Relaxed structures from a DFT study of the reaction C6H4N3* + H2 → benzotriazole + H* at a full inhibitor layer of benzotriazole (bound by benzotriazole → C6H4N3* + ½ H2; 4.7 per nm²) on bare Cu(111)

They can include metastable forms and reference structures, such as a clean host or a free molecule. Learned potentials proposed many of the starting structures, and made any amorphous part.

A slab (C42Cu108H30N21), relaxed in r2SCAN+rVV10 with the first 54 atoms held:
201
Lattice="13.0813 0 0 -6.5407 11.3288 0 0 0 30" pbc="T T F"
Cu 2.907 0 6
Cu 7.267 0 6
Cu 11.628 0 6
Cu 0.727 1.259 6
Cu 5.087 1.259 6
Cu 9.448 1.259 6
Cu -1.454 2.518 6
Cu 2.907 2.518 6
Cu 7.267 2.518 6
Cu 0.727 3.776 6
Cu 5.087 3.776 6
Cu 9.448 3.776 6
Cu -1.454 5.035 6
Cu 2.907 5.035 6
Cu 7.267 5.035 6
Cu -3.634 6.294 6
Cu 0.727 6.294 6
Cu 5.087 6.294 6
Cu -1.454 7.553 6
Cu 2.907 7.553 6
Cu 7.267 7.553 6
Cu -3.634 8.811 6
Cu 0.727 8.811 6
Cu 5.087 8.811 6
Cu -5.814 10.07 6
Cu -1.453 10.07 6
Cu 2.907 10.07 6
Cu 1.454 0 8.056
Cu 5.814 0 8.056
Cu 10.174 0 8.056
Cu -0.727 1.259 8.056
Cu 3.634 1.259 8.056
Cu 7.994 1.259 8.056
Cu 1.454 2.518 8.056
Cu 5.814 2.518 8.056
Cu 10.174 2.518 8.056
Cu -0.727 3.776 8.056
Cu 3.634 3.776 8.056
Cu 7.994 3.776 8.056
Cu -2.907 5.035 8.056
Cu 1.454 5.035 8.056
Cu 5.814 5.035 8.056
Cu -0.727 6.294 8.056
Cu 3.634 6.294 8.056
Cu 7.994 6.294 8.056
Cu -2.907 7.553 8.056
Cu 1.454 7.553 8.056
Cu 5.814 7.553 8.056
Cu -5.087 8.811 8.056
Cu -0.727 8.811 8.056
Cu 3.634 8.811 8.056
Cu -2.907 10.07 8.056
Cu 1.454 10.07 8.056
Cu 5.814 10.07 8.056
Cu 4.337 0.005 10.133
Cu 6.524 1.227 10.105
Cu 10.919 1.246 10.111
Cu 2.178 1.263 10.1
Cu 4.365 2.507 10.138
Cu 8.707 2.512 10.082
Cu 2.158 3.768 10.098
Cu 6.529 3.765 10.07
Cu 4.365 5.005 10.1
Cu 8.731 5.02 10.092
Cu -2.197 6.258 10.082
Cu 2.155 6.295 10.102
Cu 6.547 6.307 10.104
Cu 0.002 7.527 10.106
Cu 4.327 7.538 10.079
Cu -2.209 8.792 10.08
Cu 2.166 8.793 10.147
Cu 6.54 8.775 10.091
Cu -4.356 10.056 10.101
Cu 0.004 10.051 10.088
Cu 4.331 10.066 10.117
Cu 2.175 11.303 10.066
Cu 6.534 11.308 10.091
Cu -0.013 2.494 10.154
Cu 10.91 3.74 10.175
Cu -0.027 5.029 10.16
Cu 8.711 7.54 10.157
Cu 9.442 1.254 12.032
Cu -1.478 7.531 12.049
Cu 7.299 0.027 12.117
Cu 0.726 1.174 12.124
Cu 7.238 2.511 12.078
Cu 2.935 2.619 12.119
Cu 9.352 3.679 12.137
Cu 2.932 5.057 12.062
Cu 7.265 5.052 12.056
Cu -3.634 6.294 12.144
Cu 5.096 6.295 12.084
Cu 0.629 8.719 12.142
Cu 5.086 8.779 12.08
Cu -1.463 10.035 12.067
Cu 7.243 9.994 12.058
Cu 5.072 11.225 12.143
Cu 5.083 1.142 12.191
Cu 0.703 3.772 12.154
Cu 5.122 3.854 12.187
Cu -1.497 5.068 12.225
Cu 0.703 6.251 12.209
Cu 2.986 7.574 12.172
Cu -3.574 8.823 12.185
Cu 2.887 10.083 12.188
Cu -3.667 11.293 12.168
Cu 11.625 2.497 12.278
Cu 7.21 7.502 12.294
N 2.018 0.804 13.849
N 1.525 10.569 13.831
N 2.514 2.075 13.931
N 5.649 3.133 13.941
H 0.316 3.493 13.907
N -2.644 5.346 13.945
N 11.677 0.378 14.009
N 5.487 1.781 14.012
H 0.734 4.134 14.012
N 9.532 4.313 13.956
N 2.617 7.068 14.021
N -4.088 8.612 14.045
N 0.807 9.405 13.971
N 1.462 6.362 14.056
N 7.834 7.908 14.144
N 11.826 1.72 14.174
H 9.203 1.652 14.905
N 1.713 0.298 15.024
N 9.032 4.067 15.124
H 6.063 5.728 15.126
H -1.954 10.196 15.143
N 5.138 11.027 15.117
C 1.686 11.053 15.096
N 5.563 1.32 15.227
C 2.518 2.393 15.238
C 5.841 3.559 15.213
C -2.566 5.762 15.247
N 0.527 9.124 15.201
N 1.065 6.083 15.268
H -1.077 7.35 15.34
C 2.974 7.279 15.311
H 4.817 8.442 15.28
C -3.748 8.971 15.3
H 3.225 4.439 15.376
N 7.416 7.788 15.375
C 11.946 1.902 15.519
C 8.792 0.902 15.569
C 6.009 4.839 15.745
C -2.693 9.745 15.793
C 2.036 1.254 15.928
C 2.877 3.565 15.911
H -0.792 4.026 15.895
C -1.758 6.707 15.88
C 4.055 7.96 15.878
C 5.782 2.406 16.025
C 9.624 4.948 15.98
C 1.073 10.122 15.957
C 11.839 0.616 16.106
C 1.976 6.66 16.098
C -4.751 8.443 16.143
C -0.94 3.04 16.314
C 8.771 1.091 16.933
C 6.118 4.921 17.115
C -2.666 9.949 17.152
C 1.984 1.237 17.328
H 9.198 1.999 17.341
C 2.806 3.532 17.283
C -1.848 6.768 17.255
C 4.088 8.002 17.255
C 1.076 10.312 17.342
C 5.895 2.508 17.415
C 9.512 5.052 17.37
C 11.857 0.442 17.492
C 2.02 6.729 17.495
C -4.702 8.653 17.526
H 6.253 5.896 17.568
H -1.878 10.563 17.573
C -0.92 2.847 17.679
H 4.912 8.511 17.742
C 8.215 0.135 17.81
H 3.102 4.407 17.844
H -1.228 7.483 17.782
H 1.632 0.362 17.854
C 6.063 3.772 17.939
H 8.822 4.423 17.917
H 5.2 10.786 17.925
H 5.833 1.629 18.043
C 2.383 2.378 17.981
C -2.741 5.96 17.991
C -3.649 9.4 18.01
H 0.631 9.58 18.004
H 1.248 6.266 18.097
C 3.085 7.405 18.053
H 7.624 8.237 18.182
C 12.003 1.573 18.265
H -0.769 3.706 18.322
H 8.247 0.327 18.876
H 6.142 3.897 19.013
H 2.357 2.408 19.065
H -2.777 6.069 19.069
H 3.16 7.486 19.131
H -3.575 9.589 19.075
H 12.021 1.487 19.345

A slab (C42Cu108H30N21), relaxed in r2SCAN+rVV10 with the first 54 atoms held:
201
Lattice="13.0813 0 0 -6.5407 11.3288 0 0 0 30" pbc="T T F"
Cu 2.907 0 6
Cu 7.267 0 6
Cu 11.628 0 6
Cu 0.727 1.259 6
Cu 5.087 1.259 6
Cu 9.448 1.259 6
Cu -1.454 2.518 6
Cu 2.907 2.518 6
Cu 7.267 2.518 6
Cu 0.727 3.776 6
Cu 5.087 3.776 6
Cu 9.448 3.776 6
Cu -1.454 5.035 6
Cu 2.907 5.035 6
Cu 7.267 5.035 6
Cu -3.634 6.294 6
Cu 0.727 6.294 6
Cu 5.087 6.294 6
Cu -1.454 7.553 6
Cu 2.907 7.553 6
Cu 7.267 7.553 6
Cu -3.634 8.811 6
Cu 0.727 8.811 6
Cu 5.087 8.811 6
Cu -5.814 10.07 6
Cu -1.453 10.07 6
Cu 2.907 10.07 6
Cu 1.454 0 8.056
Cu 5.814 0 8.056
Cu 10.174 0 8.056
Cu -0.727 1.259 8.056
Cu 3.634 1.259 8.056
Cu 7.994 1.259 8.056
Cu 1.454 2.518 8.056
Cu 5.814 2.518 8.056
Cu 10.174 2.518 8.056
Cu -0.727 3.776 8.056
Cu 3.634 3.776 8.056
Cu 7.994 3.776 8.056
Cu -2.907 5.035 8.056
Cu 1.454 5.035 8.056
Cu 5.814 5.035 8.056
Cu -0.727 6.294 8.056
Cu 3.634 6.294 8.056
Cu 7.994 6.294 8.056
Cu -2.907 7.553 8.056
Cu 1.454 7.553 8.056
Cu 5.814 7.553 8.056
Cu -5.087 8.811 8.056
Cu -0.727 8.811 8.056
Cu 3.634 8.811 8.056
Cu -2.907 10.07 8.056
Cu 1.454 10.07 8.056
Cu 5.814 10.07 8.056
Cu 4.334 0.008 10.126
Cu 6.523 1.228 10.107
Cu 10.919 1.249 10.113
Cu 2.174 1.263 10.101
Cu -0.015 2.484 10.12
Cu 4.361 2.506 10.145
Cu 8.714 2.518 10.086
Cu 2.171 3.768 10.075
Cu 6.524 3.761 10.073
Cu -0.037 5.031 10.148
Cu 4.364 5.004 10.101
Cu 8.727 5.015 10.082
Cu -2.188 6.263 10.125
Cu 2.152 6.295 10.099
Cu 6.545 6.303 10.101
Cu -0.012 7.523 10.118
Cu 4.325 7.534 10.079
Cu 8.709 7.546 10.139
Cu -2.203 8.78 10.101
Cu 2.171 8.792 10.135
Cu 6.538 8.775 10.09
Cu -4.353 10.056 10.102
Cu 0.004 10.053 10.084
Cu 4.329 10.065 10.116
Cu 2.176 11.307 10.073
Cu 6.531 11.306 10.092
Cu 10.913 3.749 10.187
Cu 9.454 1.272 12.038
Cu -1.466 10.061 12.05
Cu 7.303 0.041 12.124
Cu 0.709 1.18 12.123
Cu 7.251 2.516 12.077
Cu 2.914 2.624 12.125
Cu 9.371 3.713 12.146
Cu 0.71 3.753 12.081
Cu 2.926 5.046 12.061
Cu 7.255 5.04 12.059
Cu 5.086 6.287 12.084
Cu 9.419 6.276 12.101
Cu -1.48 7.532 12.129
Cu 0.662 8.726 12.101
Cu 5.074 8.773 12.078
Cu 7.231 9.997 12.057
Cu 5.06 11.216 12.144
Cu 5.083 1.161 12.189
Cu 5.117 3.846 12.201
Cu 0.707 6.197 12.196
Cu 2.976 7.563 12.174
Cu -3.608 8.831 12.186
Cu 2.884 10.084 12.193
Cu -3.672 11.307 12.169
Cu -1.418 2.518 12.274
Cu -1.48 5.043 12.315
Cu 7.196 7.496 12.264
N 1.987 0.813 13.838
N 1.519 10.551 13.843
N 2.402 2.115 13.934
H -1.047 7.591 13.903
H -1.8 7.779 13.894
N 0.778 9.398 13.939
N 11.672 0.395 14.005
N 5.42 1.784 14.024
N 5.544 3.139 13.982
N 9.563 4.275 13.981
N 1.427 6.332 14.04
N 2.581 7.043 14.02
N 11.914 1.732 14.108
N -2.55 5.22 14.147
N 7.798 7.86 14.115
N -4.117 8.558 14.06
N 1.739 0.268 15.009
H 9.214 1.586 15.005
N 8.907 3.981 15.065
C 1.641 11.012 15.123
N 5.077 11.106 15.148
N 5.485 1.299 15.232
C 2.419 2.404 15.249
H 5.871 5.719 15.219
N 0.997 6.08 15.245
N 0.445 9.103 15.152
C 5.698 3.545 15.264
C 2.904 7.281 15.313
N 7.348 7.708 15.33
H 4.724 8.481 15.304
C -3.801 8.871 15.337
H -1.994 10.087 15.268
C -1.049 1.975 15.439
H 3.046 4.469 15.415
C -2.606 5.55 15.477
C 8.757 0.837 15.64
H -0.496 4.068 15.671
C 5.819 4.82 15.823
C 2.021 1.224 15.925
C 2.744 3.574 15.94
H -1.069 7.042 15.908
C 3.957 7.995 15.894
C -2.75 9.614 15.883
C 0.976 10.08 15.945
C 9.456 4.749 16.043
C 11.825 0.735 16.09
C 5.657 2.376 16.054
C 1.89 6.671 16.087
C 8.252 8.327 16.14
C -0.761 3.139 16.16
C -1.855 6.411 16.293
C 8.681 1.003 17.006
C 5.882 4.88 17.196
C 1.992 1.177 17.325
C 2.695 3.512 17.311
C 3.953 8.07 17.269
C -2.756 9.771 17.25
C 0.921 10.247 17.33
H 9.117 1.889 17.449
C 5.734 2.455 17.448
C 9.177 4.758 17.414
C 11.81 0.644 17.486
C -0.787 3.031 17.533
C 1.901 6.764 17.484
C -4.819 8.497 17.529
C -2.139 6.405 17.641
H 5.972 5.849 17.672
H -1.975 10.364 17.711
C 8.064 0.049 17.842
H 1.691 0.275 17.839
H 8.398 4.126 17.819
H 4.747 8.617 17.765
H 2.957 4.39 17.886
C 2.34 2.325 17.994
C 5.841 3.715 17.998
H 0.433 9.513 17.959
H 5.078 11.027 17.976
H 5.685 1.563 18.058
H -0.574 3.91 18.129
H 1.121 6.303 18.076
C 2.943 7.466 18.054
H 7.482 8.071 18.148
C -3.77 9.214 18.064
C 12.021 1.809 18.189
C -3.144 5.589 18.202
H -1.577 7.065 18.292
H 8.051 0.226 18.911
H 2.326 2.335 19.078
H 5.885 3.823 19.076
H 2.989 7.57 19.132
H -3.722 9.369 19.136
H 12.01 1.79 19.273
H 9.762 5.628 19.271

A slab (C42Cu108H28N21), relaxed in r2SCAN+rVV10 with the first 54 atoms held:
199
Lattice="13.0813 0 0 -6.5407 11.3288 0 0 0 30" pbc="T T F"
Cu 2.907 0 6
Cu 7.267 0 6
Cu 11.628 0 6
Cu 0.727 1.259 6
Cu 5.087 1.259 6
Cu 9.448 1.259 6
Cu -1.454 2.518 6
Cu 2.907 2.518 6
Cu 7.267 2.518 6
Cu 0.727 3.776 6
Cu 5.087 3.776 6
Cu 9.448 3.776 6
Cu -1.454 5.035 6
Cu 2.907 5.035 6
Cu 7.267 5.035 6
Cu -3.634 6.294 6
Cu 0.727 6.294 6
Cu 5.087 6.294 6
Cu -1.454 7.553 6
Cu 2.907 7.553 6
Cu 7.267 7.553 6
Cu -3.634 8.811 6
Cu 0.727 8.811 6
Cu 5.087 8.811 6
Cu -5.814 10.07 6
Cu -1.453 10.07 6
Cu 2.907 10.07 6
Cu 1.454 0 8.056
Cu 5.814 0 8.056
Cu 10.174 0 8.056
Cu -0.727 1.259 8.056
Cu 3.634 1.259 8.056
Cu 7.994 1.259 8.056
Cu 1.454 2.518 8.056
Cu 5.814 2.518 8.056
Cu 10.174 2.518 8.056
Cu -0.727 3.776 8.056
Cu 3.634 3.776 8.056
Cu 7.994 3.776 8.056
Cu -2.907 5.035 8.056
Cu 1.454 5.035 8.056
Cu 5.814 5.035 8.056
Cu -0.727 6.294 8.056
Cu 3.634 6.294 8.056
Cu 7.994 6.294 8.056
Cu -2.907 7.553 8.056
Cu 1.454 7.553 8.056
Cu 5.814 7.553 8.056
Cu -5.087 8.811 8.056
Cu -0.727 8.811 8.056
Cu 3.634 8.811 8.056
Cu -2.907 10.07 8.056
Cu 1.454 10.07 8.056
Cu 5.814 10.07 8.056
Cu 4.335 0.004 10.139
Cu 6.522 1.226 10.108
Cu 10.919 1.246 10.113
Cu 2.175 1.263 10.104
Cu -0.011 2.486 10.119
Cu 4.368 2.505 10.138
Cu 8.708 2.513 10.084
Cu 2.173 3.772 10.07
Cu 6.531 3.766 10.069
Cu -0.034 5.037 10.15
Cu 4.365 5.007 10.1
Cu 8.732 5.022 10.095
Cu -2.199 6.26 10.088
Cu 2.153 6.296 10.105
Cu 6.546 6.308 10.103
Cu 0.002 7.525 10.111
Cu 4.325 7.538 10.079
Cu -2.209 8.793 10.084
Cu 2.165 8.794 10.149
Cu 6.54 8.776 10.092
Cu -4.357 10.059 10.107
Cu 0.004 10.05 10.092
Cu 4.329 10.067 10.122
Cu 2.175 11.304 10.069
Cu 6.53 11.307 10.098
Cu 10.908 3.745 10.171
Cu 8.712 7.541 10.163
Cu 9.45 1.256 12.035
Cu 7.298 0.03 12.12
Cu 0.709 1.181 12.133
Cu 7.236 2.511 12.079
Cu 2.929 2.633 12.104
Cu 9.353 3.677 12.137
Cu 0.717 3.76 12.079
Cu 2.927 5.056 12.064
Cu 7.267 5.053 12.057
Cu 5.092 6.296 12.085
Cu -1.48 7.529 12.054
Cu 0.627 8.7 12.144
Cu 5.078 8.775 12.081
Cu -1.463 10.039 12.073
Cu 7.238 9.997 12.063
Cu 5.076 1.146 12.2
Cu -1.423 2.531 12.25
Cu 5.123 3.857 12.182
Cu 0.693 6.206 12.235
Cu -3.624 6.295 12.156
Cu 2.973 7.565 12.176
Cu -3.574 8.838 12.191
Cu 2.878 10.077 12.197
Cu 5.059 11.214 12.158
Cu -3.678 11.319 12.186
Cu -1.475 5.053 12.251
Cu 7.208 7.503 12.284
N 1.533 10.555 13.833
N 1.956 0.894 13.86
N 2.417 2.183 13.916
N 5.623 3.144 13.94
N -2.675 5.365 13.945
N 11.684 0.433 14.012
N 5.449 1.794 14.025
N 9.527 4.308 13.957
N 2.596 7.054 14.021
N -4.113 8.639 14.045
N 0.784 9.407 13.965
N 11.91 1.776 14.077
N 1.445 6.334 14.071
N 7.812 7.926 14.13
H 9.249 1.616 14.923
N 1.72 0.387 15.049
N 9.045 4.042 15.128
H 6.059 5.748 15.094
C 1.674 11.045 15.099
N 5.532 1.345 15.245
C 2.482 2.503 15.222
C 5.829 3.581 15.206
H 4.749 8.527 15.248
N 0.465 9.145 15.189
H -2 10.232 15.175
N 5.12 11.175 15.173
H 3.192 4.547 15.318
C -2.595 5.772 15.25
N 1.037 6.102 15.287
C 2.934 7.321 15.305
H -1.137 7.39 15.342
C -3.794 9.003 15.306
C -1.027 2.057 15.398
N 7.376 7.809 15.354
C 8.8 0.881 15.581
H -0.504 4.168 15.563
C 6.01 4.866 15.722
C -2.748 9.778 15.814
C 2.059 1.355 15.935
C 2.871 3.676 15.873
C -1.807 6.734 15.882
C 3.991 8.05 15.856
C 5.769 2.437 16.03
C 9.622 4.932 15.985
C 1.015 10.137 15.951
C 11.875 0.832 16.085
C -0.736 3.243 16.078
C 1.935 6.719 16.104
C -4.806 8.47 16.135
C 8.75 1.078 16.943
C 6.134 4.962 17.089
C 2.862 3.647 17.247
C 4.007 8.152 17.23
C -2.737 9.975 17.174
C 2.065 1.344 17.337
C -1.899 6.795 17.257
C 0.986 10.335 17.334
H 9.189 1.977 17.356
C 5.897 2.554 17.417
C 9.51 5.032 17.374
C 11.896 0.778 17.482
C -0.714 3.169 17.454
H 6.277 5.942 17.53
C 1.967 6.838 17.498
C -4.778 8.678 17.519
H -1.955 10.589 17.607
H 4.805 8.714 17.703
C 8.146 0.143 17.811
H 3.177 4.527 17.792
H -1.296 7.525 17.784
H 1.744 0.469 17.881
C 6.08 3.822 17.926
H 8.837 4.386 17.922
C 2.479 2.493 17.967
H -0.49 4.065 18.02
C -2.772 5.966 17.994
C 3.011 7.559 18.04
C -3.731 9.424 18.018
H 0.504 9.621 17.988
H 5.188 11.173 18.003
H 5.833 1.683 18.055
C -0.96 1.963 18.148
H 1.199 6.382 18.112
H 7.539 8.26 18.162
H 8.154 0.343 18.876
H 6.172 3.957 18.998
H 2.498 2.529 19.051
H -2.811 6.076 19.071
H 3.07 7.684 19.115
H -3.67 9.608 19.085
H -0.934 1.971 19.232

A slab (C36Cu108H25N18), relaxed in r2SCAN+rVV10 with the first 54 atoms held:
187
Lattice="13.0813 0 0 -6.5407 11.3288 0 0 0 30" pbc="T T F"
Cu 2.907 0 6
Cu 7.267 0 6
Cu 11.628 0 6
Cu 0.727 1.259 6
Cu 5.087 1.259 6
Cu 9.448 1.259 6
Cu -1.454 2.518 6
Cu 2.907 2.518 6
Cu 7.267 2.518 6
Cu 0.727 3.776 6
Cu 5.087 3.776 6
Cu 9.448 3.776 6
Cu -1.454 5.035 6
Cu 2.907 5.035 6
Cu 7.267 5.035 6
Cu -3.634 6.294 6
Cu 0.727 6.294 6
Cu 5.087 6.294 6
Cu -1.454 7.553 6
Cu 2.907 7.553 6
Cu 7.267 7.553 6
Cu -3.634 8.811 6
Cu 0.727 8.811 6
Cu 5.087 8.811 6
Cu -5.814 10.07 6
Cu -1.453 10.07 6
Cu 2.907 10.07 6
Cu 1.454 0 8.056
Cu 5.814 0 8.056
Cu 10.174 0 8.056
Cu -0.727 1.259 8.056
Cu 3.634 1.259 8.056
Cu 7.994 1.259 8.056
Cu 1.454 2.518 8.056
Cu 5.814 2.518 8.056
Cu 10.174 2.518 8.056
Cu -0.727 3.776 8.056
Cu 3.634 3.776 8.056
Cu 7.994 3.776 8.056
Cu -2.907 5.035 8.056
Cu 1.454 5.035 8.056
Cu 5.814 5.035 8.056
Cu -0.727 6.294 8.056
Cu 3.634 6.294 8.056
Cu 7.994 6.294 8.056
Cu -2.907 7.553 8.056
Cu 1.454 7.553 8.056
Cu 5.814 7.553 8.056
Cu -5.087 8.811 8.056
Cu -0.727 8.811 8.056
Cu 3.634 8.811 8.056
Cu -2.907 10.07 8.056
Cu 1.454 10.07 8.056
Cu 5.814 10.07 8.056
Cu 2.186 1.242 10.115
Cu 10.915 1.245 10.126
Cu 6.537 1.255 10.132
Cu -0.012 2.495 10.098
Cu 4.362 2.497 10.141
Cu 8.695 2.512 10.059
Cu 10.908 3.721 10.128
Cu 2.183 3.755 10.084
Cu 6.532 3.761 10.084
Cu 0 5.041 10.097
Cu 4.361 5.002 10.103
Cu 8.717 5.013 10.082
Cu -2.197 6.27 10.072
Cu 2.151 6.298 10.12
Cu 6.531 6.309 10.095
Cu 0.002 7.541 10.131
Cu 4.309 7.536 10.094
Cu 8.695 7.553 10.13
Cu -2.207 8.783 10.099
Cu 6.526 8.786 10.085
Cu -4.348 10.046 10.132
Cu 0.007 10.062 10.1
Cu 4.329 10.069 10.116
Cu -2.201 11.318 10.125
Cu 2.181 11.326 10.086
Cu 6.542 11.307 10.081
Cu 2.161 8.798 10.167
Cu 7.298 0.038 12.116
Cu 0.72 1.236 12.085
Cu 9.458 1.339 12.074
Cu 2.892 2.592 12.142
Cu 0.717 3.779 12.065
Cu -1.495 5.016 12.106
Cu 2.922 5.033 12.078
Cu 7.281 5.094 12.065
Cu 9.447 6.247 12.102
Cu 5.072 6.283 12.089
Cu -1.493 7.475 12.095
Cu 5.042 8.779 12.079
Cu -1.474 10.001 12.075
Cu 7.235 10.016 12.064
Cu 5.08 11.235 12.129
Cu 5.07 1.111 12.154
Cu 7.31 2.596 12.183
Cu 5.12 3.834 12.178
Cu 9.448 3.797 12.157
Cu 0.65 6.205 12.23
Cu 2.944 7.547 12.223
Cu 7.172 7.535 12.221
Cu 0.617 8.726 12.187
Cu -3.574 8.751 12.226
Cu 2.9 10.112 12.19
Cu -3.687 11.248 12.219
Cu -1.412 2.564 12.285
H 8.783 2.548 13.095
N 5.872 3.026 13.838
N 1.692 10.598 13.818
N 11.988 0.386 13.964
N 2.439 0.672 14.021
N 5.556 1.695 13.961
N 2.616 2.024 13.969
N 0.851 9.515 13.987
N -0.968 1.743 14.055
N 1.288 6.397 14.081
N 2.494 7.024 14.068
N 7.66 8.021 14.061
N -4.113 8.387 14.078
H 9.709 1.518 14.883
H 6.659 5.57 14.939
C 6.2 3.448 15.092
C 1.92 11.083 15.079
N 5.589 11.094 15.098
N 2.429 0.206 15.24
N 5.667 1.253 15.173
C 2.755 2.437 15.247
H 3.161 4.567 15.17
N 7.13 7.94 15.249
N 0.551 9.297 15.221
N 0.814 6.206 15.28
C -0.741 1.997 15.371
C 2.808 7.26 15.365
H 4.722 8.307 15.378
C -3.78 8.529 15.381
H -1.672 9.06 15.445
C 9.19 0.844 15.552
H -0.554 4.16 15.583
C 6.578 4.698 15.578
C 3.035 3.692 15.796
C 6.059 2.324 15.932
C 12.35 0.74 16.022
C 2.636 1.278 16.049
C 3.899 7.904 15.956
C -2.579 8.872 16.005
C 1.208 10.242 15.957
C -0.577 3.195 16.075
C 1.736 6.739 16.129
C 8.125 8.263 16.118
C 9.219 1.028 16.918
C 6.813 4.78 16.936
C 3.189 3.743 17.163
H 9.776 1.865 17.323
C 6.278 2.43 17.307
C 3.873 8.002 17.331
C 1.25 10.433 17.34
C 12.516 0.645 17.406
C 2.792 1.349 17.439
C -0.419 3.079 17.44
H 7.11 5.733 17.357
C -2.605 8.956 17.378
C 1.727 6.857 17.523
C 8.113 8.369 17.515
H 3.431 4.689 17.631
C 8.546 0.161 17.802
C 6.663 3.664 17.787
H 4.691 8.504 17.836
H -1.696 9.222 17.905
H 5.984 11.008 17.897
H 2.708 0.457 18.048
H 6.14 1.577 17.956
C 3.068 2.589 17.971
H -0.28 3.978 18.029
H 0.723 9.764 18.007
C -0.417 1.827 18.098
H 0.899 6.473 18.107
C 2.805 7.49 18.104
H 7.209 8.179 18.082
C -3.783 8.717 18.126
H 6.845 3.791 18.848
H 8.614 0.347 18.868
H 3.212 2.69 19.041
H -0.28 1.804 19.172
H 2.837 7.613 19.18
H -3.744 8.806 19.205
